Relaxed structures from a DFT study of these cases:
- MoO2Cl2 adsorbed on a full inhibitor layer of acetic acid (bound by AcOH → C2H3O2* + ½ H2; 6.7 per nm²) on bare Cu(111)
- the reaction [C2H3O2]* + MoO2Cl2 → Cl* + [C2H3O2]MoO2Cl* at a full inhibitor layer of acetic acid (bound by AcOH → C2H3O2* + ½ H2; 6.7 per nm²) on bare Cu(111)
- the reaction MoO2Cl2 → MoO2Cl* + Cl* at a full inhibitor layer of acetic acid (bound by AcOH → C2H3O2* + ½ H2; 6.7 per nm²) on bare Cu(111)
- MoO2Cl2 adsorbed on a full inhibitor layer of acetic acid (bound by AcOH → C2H3O2* + ½ H2; 6.7 per nm²), less one molecule per cell, on bare Cu(111)
- the reaction MoO2Cl2 → MoO2Cl* + Cl* at a full inhibitor layer of acetic acid (bound by AcOH → C2H3O2* + ½ H2; 6.7 per nm²), less one molecule per cell, on bare Cu(111)

They can include metastable forms and reference structures, such as a clean host or a free molecule. Learned potentials proposed many of the starting structures, and made any amorphous part.

A slab (C18Cl2Cu108H27MoO20), relaxed in r2SCAN+rVV10 with the first 54 atoms held:
176
Lattice="13.0813 0 0 -6.5407 11.3288 0 0 0 25" pbc="T T F"
Cu 2.907 0 6
Cu 7.267 0 6
Cu 11.628 0 6
Cu 0.727 1.259 6
Cu 5.087 1.259 6
Cu 9.448 1.259 6
Cu -1.454 2.518 6
Cu 2.907 2.518 6
Cu 7.267 2.518 6
Cu 0.727 3.776 6
Cu 5.087 3.776 6
Cu 9.448 3.776 6
Cu -1.454 5.035 6
Cu 2.907 5.035 6
Cu 7.267 5.035 6
Cu -3.634 6.294 6
Cu 0.727 6.294 6
Cu 5.087 6.294 6
Cu -1.454 7.553 6
Cu 2.907 7.553 6
Cu 7.267 7.553 6
Cu -3.634 8.811 6
Cu 0.727 8.811 6
Cu 5.087 8.811 6
Cu -5.814 10.07 6
Cu -1.453 10.07 6
Cu 2.907 10.07 6
Cu 1.454 0 8.056
Cu 5.814 0 8.056
Cu 10.174 0 8.056
Cu -0.727 1.259 8.056
Cu 3.634 1.259 8.056
Cu 7.994 1.259 8.056
Cu 1.454 2.518 8.056
Cu 5.814 2.518 8.056
Cu 10.174 2.518 8.056
Cu -0.727 3.776 8.056
Cu 3.634 3.776 8.056
Cu 7.994 3.776 8.056
Cu -2.907 5.035 8.056
Cu 1.454 5.035 8.056
Cu 5.814 5.035 8.056
Cu -0.727 6.294 8.056
Cu 3.634 6.294 8.056
Cu 7.994 6.294 8.056
Cu -2.907 7.553 8.056
Cu 1.454 7.553 8.056
Cu 5.814 7.553 8.056
Cu -5.087 8.811 8.056
Cu -0.727 8.811 8.056
Cu 3.634 8.811 8.056
Cu -2.907 10.07 8.056
Cu 1.454 10.07 8.056
Cu 5.814 10.07 8.056
Cu 6.508 1.238 10.059
Cu 10.899 1.221 10.129
Cu 0.011 2.502 10.136
Cu 8.741 2.498 10.079
Cu 2.156 3.744 10.096
Cu 6.529 3.759 10.059
Cu 10.885 3.774 10.126
Cu -0.024 5.015 10.131
Cu 4.361 5.017 10.087
Cu 8.705 5.005 10.118
Cu -2.197 6.281 10.112
Cu 2.149 6.29 10.11
Cu 6.533 6.279 10.107
Cu -0.002 7.55 10.082
Cu 4.344 7.516 10.104
Cu -4.356 7.555 10.094
Cu -2.19 8.812 10.136
Cu 2.19 8.786 10.077
Cu 6.561 8.795 10.098
Cu -0.021 10.054 10.076
Cu 4.354 10.064 10.089
Cu -2.207 11.319 10.14
Cu 2.181 11.318 10.088
Cu 2.173 1.254 10.158
Cu 4.339 2.498 10.152
Cu -4.373 10.061 10.17
Cu 6.543 11.315 10.154
Cu 7.259 0.019 12.044
Cu 7.264 2.472 12
Cu 2.903 5.036 12.029
Cu 5.08 8.772 12.028
Cu 11.613 2.49 12.094
Cu 5.096 3.772 12.119
Cu 7.24 4.954 12.11
Cu 0.722 6.3 12.139
Cu 9.415 6.26 12.099
Cu -1.423 7.542 12.098
Cu 7.261 7.51 12.118
Cu 0.749 8.832 12.063
Cu 2.917 10.036 12.09
Cu 2.895 0.002 12.183
Cu 9.439 1.23 12.156
Cu 0.693 1.255 12.203
Cu 5.114 1.263 12.176
Cu 2.915 2.557 12.21
Cu 9.422 3.721 12.191
Cu 0.695 3.786 12.18
Cu -1.528 4.994 12.182
Cu 5.064 6.302 12.168
Cu 2.916 7.506 12.187
Cu -3.584 8.789 12.191
Cu 7.244 10.002 12.205
Cu -1.417 10.063 12.161
Cu 5.056 11.293 12.199
O 1.743 9.637 13.748
O 6.163 4.207 13.839
O 8.21 6.714 13.819
O -0.271 7.073 13.834
O 2.785 0.076 14.126
O 5.521 1.115 14.1
O 8.938 1.3 14.055
O 3.042 3.206 14.119
O 9.054 3.543 14.124
O 1.058 4.256 14.077
O -1.686 5.37 14.146
O 6.806 9.579 14.12
O -1.124 10.198 14.089
O 4.856 10.692 14.09
O 0.828 1.167 14.155
O 5.169 6.182 14.169
O 2.755 7.698 14.205
O -3.495 8.441 14.169
C 8.82 2.417 14.643
C 5.708 5.138 14.596
C -0.959 6.286 14.585
C -4.221 7.517 14.589
C 2.173 8.741 14.567
C 1.804 0.597 14.719
C 2.121 3.889 14.654
C 5.744 10.002 14.666
C -1.089 11.315 14.671
Cl -1.254 2.577 15.839
H 7.212 2.32 15.975
C 8.301 2.378 16.05
H 2.627 5.406 16.022
C 1.923 9.016 16.016
C 2.315 4.357 16.069
C 5.854 4.93 16.071
C -0.881 6.542 16.058
C 8.723 7.277 16.06
H 4.996 8.631 16.076
C 5.496 9.605 16.095
C 1.817 0.548 16.222
H -1.218 7.564 16.245
H 0.843 9.029 16.17
C -1.093 11.307 16.176
H 5.46 3.947 16.333
H 6.917 4.927 16.315
H 9.076 6.269 16.289
H 7.665 7.325 16.323
H 2.302 10.011 16.257
H 0.162 6.48 16.371
H -1.642 10.441 16.542
H -0.061 11.242 16.528
H 0.823 0.715 16.628
H 5.013 0.9 16.558
H 2.479 1.336 16.588
H 8.657 1.488 16.567
H 8.57 3.278 16.598
H 3.085 3.782 16.577
H 1.375 4.302 16.615
H 5.344 5.71 16.631
H -1.49 5.836 16.617
H -3.796 8.011 16.631
H 6.435 9.495 16.634
H 4.847 10.325 16.592
H -4.32 10.92 16.554
H 2.384 8.265 16.652
Mo 11.359 2.778 18.021
O 10.422 4.163 18.28
O 10.522 1.41 18.549
Cl 0.257 2.956 19.121

A slab (C18Cl2Cu108H27MoO20), relaxed in r2SCAN+rVV10 with the first 54 atoms held:
176
Lattice="13.0813 0 0 -6.5407 11.3288 0 0 0 25" pbc="T T F"
Cu 2.907 0 6
Cu 7.267 0 6
Cu 11.628 0 6
Cu 0.727 1.259 6
Cu 5.087 1.259 6
Cu 9.448 1.259 6
Cu -1.454 2.518 6
Cu 2.907 2.518 6
Cu 7.267 2.518 6
Cu 0.727 3.776 6
Cu 5.087 3.776 6
Cu 9.448 3.776 6
Cu -1.454 5.035 6
Cu 2.907 5.035 6
Cu 7.267 5.035 6
Cu -3.634 6.294 6
Cu 0.727 6.294 6
Cu 5.087 6.294 6
Cu -1.454 7.553 6
Cu 2.907 7.553 6
Cu 7.267 7.553 6
Cu -3.634 8.811 6
Cu 0.727 8.811 6
Cu 5.087 8.811 6
Cu -5.814 10.07 6
Cu -1.453 10.07 6
Cu 2.907 10.07 6
Cu 1.454 0 8.056
Cu 5.814 0 8.056
Cu 10.174 0 8.056
Cu -0.727 1.259 8.056
Cu 3.634 1.259 8.056
Cu 7.994 1.259 8.056
Cu 1.454 2.518 8.056
Cu 5.814 2.518 8.056
Cu 10.174 2.518 8.056
Cu -0.727 3.776 8.056
Cu 3.634 3.776 8.056
Cu 7.994 3.776 8.056
Cu -2.907 5.035 8.056
Cu 1.454 5.035 8.056
Cu 5.814 5.035 8.056
Cu -0.727 6.294 8.056
Cu 3.634 6.294 8.056
Cu 7.994 6.294 8.056
Cu -2.907 7.553 8.056
Cu 1.454 7.553 8.056
Cu 5.814 7.553 8.056
Cu -5.087 8.811 8.056
Cu -0.727 8.811 8.056
Cu 3.634 8.811 8.056
Cu -2.907 10.07 8.056
Cu 1.454 10.07 8.056
Cu 5.814 10.07 8.056
Cu 2.186 1.248 10.099
Cu 6.502 1.233 10.08
Cu 10.899 1.247 10.125
Cu 0.001 2.511 10.075
Cu 8.72 2.511 10.068
Cu 6.525 3.743 10.079
Cu 2.174 3.762 10.134
Cu 10.896 3.762 10.103
Cu 0.004 5.027 10.128
Cu 4.349 5.024 10.116
Cu 8.702 5.014 10.121
Cu -2.201 6.28 10.115
Cu 6.529 6.264 10.085
Cu -4.352 7.549 10.088
Cu -0.007 7.502 10.114
Cu 4.346 7.536 10.136
Cu -2.184 8.799 10.148
Cu 2.185 8.789 10.09
Cu 6.542 8.775 10.088
Cu -0.027 10.041 10.07
Cu -4.37 10.058 10.137
Cu 4.346 10.058 10.119
Cu 2.171 11.315 10.081
Cu 6.526 11.297 10.089
Cu 4.34 2.502 10.164
Cu 2.176 6.298 10.155
Cu -2.208 11.309 10.158
Cu 0.697 1.231 12.04
Cu 7.272 2.452 12.044
Cu 0.715 8.766 12.037
Cu 0.694 11.267 12.04
Cu 9.45 1.267 12.096
Cu 11.618 2.518 12.126
Cu 5.104 3.746 12.149
Cu 0.695 3.757 12.143
Cu 7.258 4.931 12.108
Cu -1.485 5.027 12.131
Cu 2.931 5.019 12.126
Cu 5.102 6.319 12.141
Cu 9.426 6.25 12.142
Cu -1.451 7.489 12.14
Cu 7.289 7.474 12.069
Cu 5.105 8.802 12.112
Cu 7.233 10.029 12.128
Cu 2.873 10.088 12.118
Cu 11.601 0.025 12.159
Cu 5.088 1.246 12.195
Cu 2.881 2.506 12.2
Cu 9.47 3.763 12.156
Cu 0.744 6.251 12.25
Cu 2.919 7.596 12.221
Cu -3.629 8.81 12.162
Cu -1.434 10.048 12.182
Cu -3.692 11.32 12.186
O 8.272 1.662 13.742
O 6.268 9.299 13.842
O 6.221 4.288 13.865
O 8.342 6.688 13.856
O 2.981 5.064 14.046
O 2.286 10.104 14.015
O 2.286 0.161 14.087
O 2.607 2.378 14.15
O 5.432 6.367 14.113
O -1.326 7.504 14.077
O -3.863 8.726 14.139
O -1.07 10.248 14.106
O 5.117 11.19 14.147
O 5.244 1.15 14.168
Cl -0.49 2.937 14.178
O 0.935 5.954 14.226
O 2.976 7.982 14.195
O 9.487 3.333 14.538
C 5.827 5.284 14.584
C -4.418 7.701 14.583
C 5.645 10.147 14.585
C 5.335 0.017 14.713
C 2.335 1.277 14.69
C 8.6 2.439 14.695
C 2.004 5.491 14.716
C 2.501 9.045 14.675
O -1.948 5.498 14.768
C -1.546 6.718 14.999
H 6.787 2.365 15.705
C 7.84 2.243 15.964
C 8.324 7.607 16.037
C 5.555 9.817 16.042
Mo -2.094 3.989 16.13
C 5.873 5.089 16.068
H 7.236 7.598 16.114
H 5.267 8.77 16.147
C 2.118 9.061 16.129
C 2.001 1.286 16.158
C 2.145 5.394 16.206
H 1.056 8.803 16.179
C -1.293 11.264 16.215
H 7.983 1.213 16.29
H 0.979 1.658 16.27
H 5.285 4.205 16.323
H 6.904 4.908 16.377
C -1.378 7.22 16.399
H -1.409 8.306 16.374
H 1.966 4.356 16.493
H 3.161 5.661 16.488
H 8.686 6.665 16.45
H 6.543 9.941 16.49
H 4.851 10.472 16.544
H -2.162 10.652 16.465
H 2.06 0.284 16.578
H 5.48 5.961 16.586
H -4.356 8.455 16.587
H 2.25 10.057 16.55
H -0.409 10.759 16.608
H 5.148 0.917 16.669
H 2.664 1.966 16.69
H 8.139 2.931 16.747
H 1.425 6.016 16.728
H 2.68 8.321 16.694
Cl 10.905 1.767 16.822
H -0.406 6.888 16.766
O -0.686 4.396 16.964
O 9.735 4.664 17.052
H -2.129 6.817 17.075

A slab (C18Cl2Cu108H27MoO20), relaxed in r2SCAN+rVV10 with the first 54 atoms held:
176
Lattice="13.0813 0 0 -6.5407 11.3288 0 0 0 25" pbc="T T F"
Cu 2.907 0 6
Cu 7.267 0 6
Cu 11.628 0 6
Cu 0.727 1.259 6
Cu 5.087 1.259 6
Cu 9.448 1.259 6
Cu -1.454 2.518 6
Cu 2.907 2.518 6
Cu 7.267 2.518 6
Cu 0.727 3.776 6
Cu 5.087 3.776 6
Cu 9.448 3.776 6
Cu -1.454 5.035 6
Cu 2.907 5.035 6
Cu 7.267 5.035 6
Cu -3.634 6.294 6
Cu 0.727 6.294 6
Cu 5.087 6.294 6
Cu -1.454 7.553 6
Cu 2.907 7.553 6
Cu 7.267 7.553 6
Cu -3.634 8.811 6
Cu 0.727 8.811 6
Cu 5.087 8.811 6
Cu -5.814 10.07 6
Cu -1.453 10.07 6
Cu 2.907 10.07 6
Cu 1.454 0 8.056
Cu 5.814 0 8.056
Cu 10.174 0 8.056
Cu -0.727 1.259 8.056
Cu 3.634 1.259 8.056
Cu 7.994 1.259 8.056
Cu 1.454 2.518 8.056
Cu 5.814 2.518 8.056
Cu 10.174 2.518 8.056
Cu -0.727 3.776 8.056
Cu 3.634 3.776 8.056
Cu 7.994 3.776 8.056
Cu -2.907 5.035 8.056
Cu 1.454 5.035 8.056
Cu 5.814 5.035 8.056
Cu -0.727 6.294 8.056
Cu 3.634 6.294 8.056
Cu 7.994 6.294 8.056
Cu -2.907 7.553 8.056
Cu 1.454 7.553 8.056
Cu 5.814 7.553 8.056
Cu -5.087 8.811 8.056
Cu -0.727 8.811 8.056
Cu 3.634 8.811 8.056
Cu -2.907 10.07 8.056
Cu 1.454 10.07 8.056
Cu 5.814 10.07 8.056
Cu 6.52 1.244 10.057
Cu 10.905 1.218 10.118
Cu 0.023 2.498 10.135
Cu 4.337 2.5 10.14
Cu 8.728 2.489 10.066
Cu 2.158 3.747 10.095
Cu 6.528 3.757 10.061
Cu 10.894 3.766 10.101
Cu -0.022 5.016 10.13
Cu 4.36 5.022 10.089
Cu 8.701 5.013 10.113
Cu -2.2 6.282 10.115
Cu 2.148 6.288 10.11
Cu 6.528 6.285 10.106
Cu 4.342 7.52 10.104
Cu -4.361 7.554 10.095
Cu -0.003 7.552 10.09
Cu -2.187 8.801 10.134
Cu 2.189 8.788 10.085
Cu 6.559 8.8 10.102
Cu -0.018 10.061 10.09
Cu 4.346 10.063 10.095
Cu -2.203 11.306 10.129
Cu 2.167 11.314 10.121
Cu 2.175 1.252 10.16
Cu -4.373 10.063 10.168
Cu 6.544 11.314 10.161
Cu 7.27 2.501 12.017
Cu 2.903 5.034 12.036
Cu 5.073 8.774 12.029
Cu 7.251 0.046 12.094
Cu 9.462 1.219 12.143
Cu 5.092 1.265 12.126
Cu 11.634 2.485 12.072
Cu 9.422 3.745 12.118
Cu 5.1 3.767 12.114
Cu 7.232 4.971 12.107
Cu 0.717 6.299 12.141
Cu 9.398 6.254 12.12
Cu -1.429 7.518 12.115
Cu 7.254 7.511 12.127
Cu 0.744 8.837 12.071
Cu 2.899 10.047 12.131
Cu 2.914 0.003 12.18
Cu 0.707 1.25 12.223
Cu 2.927 2.56 12.207
Cu 0.705 3.786 12.182
Cu -1.536 4.977 12.16
Cu 5.065 6.301 12.168
Cu 2.912 7.508 12.17
Cu -3.592 8.78 12.167
Cu -1.433 10.026 12.164
Cu 7.251 10.01 12.21
Cu 5.059 11.298 12.202
O 9.018 2.456 13.741
O 6.225 0.823 13.808
O 1.745 9.594 13.799
O 6.215 4.228 13.865
O 8.226 6.756 13.879
O -0.318 7.017 13.869
O 2.898 0.173 14.115
O 3.063 3.226 14.115
O 1.049 4.216 14.089
O -1.663 5.255 14.133
O -3.514 8.525 14.14
O 6.814 9.569 14.117
O -1.134 10.098 14.138
O 4.835 10.625 14.063
O 0.876 1.144 14.17
O 5.135 6.162 14.166
O 2.714 7.614 14.169
C 5.67 5.123 14.61
C -0.948 6.172 14.6
C -4.246 7.63 14.605
C 2.118 8.635 14.577
C 5.709 9.911 14.637
C -0.718 11.188 14.572
C 1.893 0.636 14.723
C 2.104 3.839 14.673
H 8.423 4.603 14.902
C 9.082 2.585 15.011
C 8.984 3.957 15.572
H 10.006 4.341 15.62
O 9.257 1.573 15.741
H 5.01 8.341 15.835
C 5.893 0.125 16.041
C 1.783 8.793 16.02
C 5.379 9.361 15.993
C 2.233 4.189 16.128
C 5.71 4.898 16.091
C -0.837 6.34 16.083
C 8.66 7.52 16.089
H 0.696 8.833 16.105
C 1.897 0.544 16.222
H 2.489 5.251 16.186
H 6.934 0.298 16.324
H 5.344 1.044 16.252
H 5.624 3.837 16.316
H 7.601 7.404 16.317
H 0.214 6.407 16.356
H 9.174 6.624 16.446
H -1.307 7.287 16.36
H 2.173 9.742 16.388
Cl -1.215 2.406 16.535
H 6.678 5.236 16.464
H 4.605 9.945 16.483
H -5.2 10.973 16.497
H 2.912 0.449 16.6
H 3.016 3.607 16.607
H 8.562 3.938 16.574
H 1.278 4.041 16.632
H -1.305 5.511 16.61
H 4.931 5.471 16.587
H 2.18 7.972 16.613
H -4.016 8.396 16.588
H 6.269 9.301 16.618
H -1.063 10.627 16.612
H 1.379 1.39 16.669
Mo 10.045 1.502 17.743
O 3.022 11.209 17.744
O 8.778 2.469 18.302
Cl 11.401 1.486 19.6

A slab (C18Cl2Cu108H27MoO20), relaxed in r2SCAN+rVV10 with the first 54 atoms held:
176
Lattice="13.0813 0 0 -6.5407 11.3288 0 0 0 25" pbc="T T F"
Cu 2.907 0 6
Cu 7.267 0 6
Cu 11.628 0 6
Cu 0.727 1.259 6
Cu 5.087 1.259 6
Cu 9.448 1.259 6
Cu -1.454 2.518 6
Cu 2.907 2.518 6
Cu 7.267 2.518 6
Cu 0.727 3.776 6
Cu 5.087 3.776 6
Cu 9.448 3.776 6
Cu -1.454 5.035 6
Cu 2.907 5.035 6
Cu 7.267 5.035 6
Cu -3.634 6.294 6
Cu 0.727 6.294 6
Cu 5.087 6.294 6
Cu -1.454 7.553 6
Cu 2.907 7.553 6
Cu 7.267 7.553 6
Cu -3.634 8.811 6
Cu 0.727 8.811 6
Cu 5.087 8.811 6
Cu -5.814 10.07 6
Cu -1.453 10.07 6
Cu 2.907 10.07 6
Cu 1.454 0 8.056
Cu 5.814 0 8.056
Cu 10.174 0 8.056
Cu -0.727 1.259 8.056
Cu 3.634 1.259 8.056
Cu 7.994 1.259 8.056
Cu 1.454 2.518 8.056
Cu 5.814 2.518 8.056
Cu 10.174 2.518 8.056
Cu -0.727 3.776 8.056
Cu 3.634 3.776 8.056
Cu 7.994 3.776 8.056
Cu -2.907 5.035 8.056
Cu 1.454 5.035 8.056
Cu 5.814 5.035 8.056
Cu -0.727 6.294 8.056
Cu 3.634 6.294 8.056
Cu 7.994 6.294 8.056
Cu -2.907 7.553 8.056
Cu 1.454 7.553 8.056
Cu 5.814 7.553 8.056
Cu -5.087 8.811 8.056
Cu -0.727 8.811 8.056
Cu 3.634 8.811 8.056
Cu -2.907 10.07 8.056
Cu 1.454 10.07 8.056
Cu 5.814 10.07 8.056
Cu 6.511 1.24 10.072
Cu 10.91 1.231 10.06
Cu -0.007 2.503 10.12
Cu 4.356 2.494 10.132
Cu 8.726 2.502 10.086
Cu 2.178 3.744 10.077
Cu 6.547 3.756 10.079
Cu 10.882 3.762 10.11
Cu -0.01 5.019 10.093
Cu 4.346 5.018 10.102
Cu 8.702 5.032 10.139
Cu -2.191 6.267 10.11
Cu 2.155 6.294 10.1
Cu 6.517 6.286 10.14
Cu -0.011 7.541 10.065
Cu 4.347 7.527 10.146
Cu 8.702 7.554 10.139
Cu -2.2 8.775 10.104
Cu 2.187 8.804 10.085
Cu 4.347 10.027 10.11
Cu -0.019 10.073 10.091
Cu -6.515 11.303 10.116
Cu -2.209 11.315 10.114
Cu 2.194 11.319 10.107
Cu 2.181 1.248 10.16
Cu 6.537 8.78 10.155
Cu -4.38 10.053 10.154
Cu 7.275 2.46 12.043
Cu 0.719 8.841 12.05
Cu 5.108 11.269 12.045
Cu 9.518 1.234 12.095
Cu 11.634 2.459 12.104
Cu 5.106 3.729 12.091
Cu 0.728 3.756 12.097
Cu -1.466 4.933 12.127
Cu 2.865 5.038 12.057
Cu 7.22 4.985 12.146
Cu -3.607 6.293 12.133
Cu 0.671 6.331 12.105
Cu -1.438 7.542 12.119
Cu 2.828 7.557 12.145
Cu -1.399 10.04 12.116
Cu 0.727 11.299 12.088
Cu 2.867 0.01 12.211
Cu 5.067 1.207 12.176
Cu 0.721 1.259 12.175
Cu 2.956 2.521 12.19
Cu 9.383 3.785 12.156
Cu 4.996 6.267 12.19
Cu 7.265 7.467 12.223
Cu -3.636 8.789 12.184
Cu 5.06 8.78 12.157
Cu 7.246 10.027 12.224
Cu 2.89 10.077 12.179
O -2.684 9.943 13.58
O 7.459 1.238 13.705
O 10.603 1.778 13.811
O 6.206 4.164 13.85
O 1.681 4.663 13.756
O -0.44 6.95 13.825
O 2.418 7.736 14.048
O 0.543 1.521 14.144
O -1.209 4.873 14.11
O -3.441 6.693 14.067
O 5.119 8.749 14.097
O 2.594 9.975 14.135
O 3.147 3.036 14.174
O 9.33 3.582 14.162
O 4.755 5.84 14.153
O 7.428 6.97 14.186
O 7.052 9.864 14.199
O 5.327 0.997 14.282
O 2.41 0.43 14.552
C 6.532 1.204 14.592
C 10.064 2.662 14.576
C 2.365 3.929 14.56
C 5.479 4.923 14.595
C -0.828 5.975 14.564
C 8.551 6.724 14.708
C 2.534 8.832 14.67
C 6.104 9.214 14.726
C 1.284 0.915 14.945
Mo -2.722 10.501 15.366
Cl -0.588 9.679 15.78
C 7.014 1.447 15.981
H 7.478 2.435 15.978
C 10.403 2.55 16.03
C 2.17 4.199 16.019
C -0.794 6.205 16.04
H -1.623 2.814 16.128
C 5.497 4.62 16.061
O -3.658 9.347 16.121
H 7.794 0.714 16.192
H 5.038 3.64 16.212
H 1.107 4.097 16.245
H 2.445 5.237 16.216
H 8.829 5.307 16.225
C 8.615 6.378 16.168
C 2.595 8.735 16.169
C 6.121 8.984 16.212
H 0.229 6.437 16.34
H -1.393 7.087 16.265
H -0.26 0.781 16.372
C 0.828 0.793 16.364
H 10.283 1.518 16.361
H 6.527 4.553 16.406
H 3.371 8.017 16.433
H 5.701 8.001 16.416
H 1.641 8.36 16.541
H 9.801 3.222 16.638
H 2.756 3.518 16.631
H -1.165 5.339 16.584
H 4.957 5.376 16.626
H -3.648 6.913 16.642
H 7.131 9.061 16.603
H 2.797 9.703 16.621
H 6.223 1.386 16.718
H 7.681 6.599 16.674
H 5.487 9.729 16.699
H -5.306 11.241 16.849
H 1.178 1.662 16.924
Cl 3.942 0.738 17.165

A slab (C18Cl2Cu108H27MoO20, net moment 0.9 μB), relaxed in r2SCAN+rVV10 with the first 54 atoms held:
176
Lattice="13.0813 0 0 -6.5407 11.3288 0 0 0 25" pbc="T T F"
Cu 2.907 0 6
Cu 7.267 0 6
Cu 11.628 0 6
Cu 0.727 1.259 6
Cu 5.087 1.259 6
Cu 9.448 1.259 6
Cu -1.454 2.518 6
Cu 2.907 2.518 6
Cu 7.267 2.518 6
Cu 0.727 3.776 6
Cu 5.087 3.776 6
Cu 9.448 3.776 6
Cu -1.454 5.035 6
Cu 2.907 5.035 6
Cu 7.267 5.035 6
Cu -3.634 6.294 6
Cu 0.727 6.294 6
Cu 5.087 6.294 6
Cu -1.454 7.553 6
Cu 2.907 7.553 6
Cu 7.267 7.553 6
Cu -3.634 8.811 6
Cu 0.727 8.811 6
Cu 5.087 8.811 6
Cu -5.814 10.07 6
Cu -1.453 10.07 6
Cu 2.907 10.07 6
Cu 1.454 0 8.056
Cu 5.814 0 8.056
Cu 10.174 0 8.056
Cu -0.727 1.259 8.056
Cu 3.634 1.259 8.056
Cu 7.994 1.259 8.056
Cu 1.454 2.518 8.056
Cu 5.814 2.518 8.056
Cu 10.174 2.518 8.056
Cu -0.727 3.776 8.056
Cu 3.634 3.776 8.056
Cu 7.994 3.776 8.056
Cu -2.907 5.035 8.056
Cu 1.454 5.035 8.056
Cu 5.814 5.035 8.056
Cu -0.727 6.294 8.056
Cu 3.634 6.294 8.056
Cu 7.994 6.294 8.056
Cu -2.907 7.553 8.056
Cu 1.454 7.553 8.056
Cu 5.814 7.553 8.056
Cu -5.087 8.811 8.056
Cu -0.727 8.811 8.056
Cu 3.634 8.811 8.056
Cu -2.907 10.07 8.056
Cu 1.454 10.07 8.056
Cu 5.814 10.07 8.056
Cu 6.51 1.238 10.073
Cu 10.911 1.231 10.061
Cu -0.008 2.506 10.119
Cu 4.356 2.493 10.133
Cu 8.726 2.501 10.084
Cu 2.177 3.744 10.076
Cu 6.546 3.756 10.078
Cu 10.881 3.762 10.108
Cu -0.01 5.019 10.091
Cu 4.346 5.017 10.102
Cu 8.702 5.031 10.136
Cu -2.192 6.268 10.109
Cu 2.156 6.295 10.099
Cu 6.517 6.286 10.138
Cu -0.011 7.544 10.065
Cu 4.348 7.527 10.144
Cu 8.703 7.554 10.14
Cu -2.2 8.778 10.105
Cu 2.189 8.804 10.083
Cu 4.349 10.028 10.108
Cu -0.018 10.073 10.093
Cu -6.513 11.305 10.116
Cu -2.21 11.314 10.121
Cu 2.195 11.32 10.105
Cu 2.183 1.245 10.17
Cu 6.539 8.78 10.154
Cu -4.38 10.056 10.153
Cu 7.275 2.461 12.042
Cu 0.727 8.838 12.05
Cu 5.107 11.272 12.045
Cu 9.518 1.235 12.095
Cu 11.63 2.461 12.104
Cu 5.107 3.732 12.092
Cu 0.727 3.759 12.098
Cu -1.468 4.932 12.124
Cu 2.865 5.04 12.056
Cu 7.22 4.987 12.144
Cu -3.609 6.29 12.132
Cu 0.671 6.331 12.101
Cu -1.442 7.542 12.116
Cu 2.83 7.558 12.146
Cu -1.379 10.037 12.125
Cu 0.733 11.3 12.089
Cu 2.863 0.017 12.237
Cu 5.067 1.211 12.178
Cu 0.717 1.265 12.176
Cu 2.954 2.526 12.189
Cu 9.382 3.784 12.152
Cu 4.996 6.268 12.189
Cu 7.264 7.467 12.222
Cu -3.643 8.781 12.183
Cu 5.06 8.779 12.155
Cu 7.239 10.029 12.221
Cu 2.895 10.079 12.176
O -2.732 9.988 13.506
O 7.462 1.242 13.7
O 10.596 1.779 13.811
O 6.203 4.167 13.849
O 1.676 4.673 13.754
O -0.442 6.94 13.809
O 2.407 7.749 14.045
O 0.513 1.544 14.143
O -1.21 4.866 14.108
O -3.446 6.669 14.066
O 5.118 8.746 14.093
O 2.601 9.986 14.129
O 3.143 3.046 14.17
O 9.322 3.584 14.158
O 4.752 5.843 14.15
O 7.427 6.977 14.184
O 7.043 9.873 14.193
O 5.321 1.047 14.263
O 2.379 0.457 14.557
C 6.526 1.225 14.581
C 10.055 2.664 14.574
C 2.361 3.938 14.558
C 5.475 4.926 14.593
C -0.832 5.971 14.556
C 8.547 6.716 14.707
C 2.528 8.845 14.667
C 6.097 9.221 14.722
C 1.256 0.941 14.947
Mo -2.765 10.506 15.366
Cl -0.597 9.679 15.664
C 7.002 1.455 15.974
H 7.477 2.439 15.98
C 10.388 2.552 16.029
C 2.167 4.206 16.017
C -0.799 6.215 16.03
H 11.444 2.814 16.131
C 5.492 4.623 16.059
O -3.671 9.325 16.111
H 7.773 0.713 16.186
H 5.033 3.643 16.21
H 1.104 4.109 16.244
H 2.448 5.242 16.216
H 8.809 5.302 16.229
C 8.608 6.374 16.167
H -1.388 7.106 16.245
C 2.577 8.751 16.166
C 6.113 9 16.209
H 0.226 6.44 16.327
H -0.284 0.81 16.383
C 0.804 0.823 16.367
H 10.264 1.521 16.36
H 6.521 4.556 16.406
H 3.357 8.04 16.437
H 5.696 8.016 16.418
H 1.623 8.371 16.531
H 9.786 3.225 16.634
H 2.751 3.521 16.627
H -1.178 5.357 16.58
H 4.951 5.379 16.623
H -3.65 6.903 16.639
H 7.122 9.082 16.602
H 2.77 9.722 16.617
H 6.205 1.397 16.705
H 7.676 6.609 16.673
H 5.475 9.745 16.689
H 1.159 1.691 16.925
H -5.325 11.271 16.85
Cl 3.949 0.708 17.189
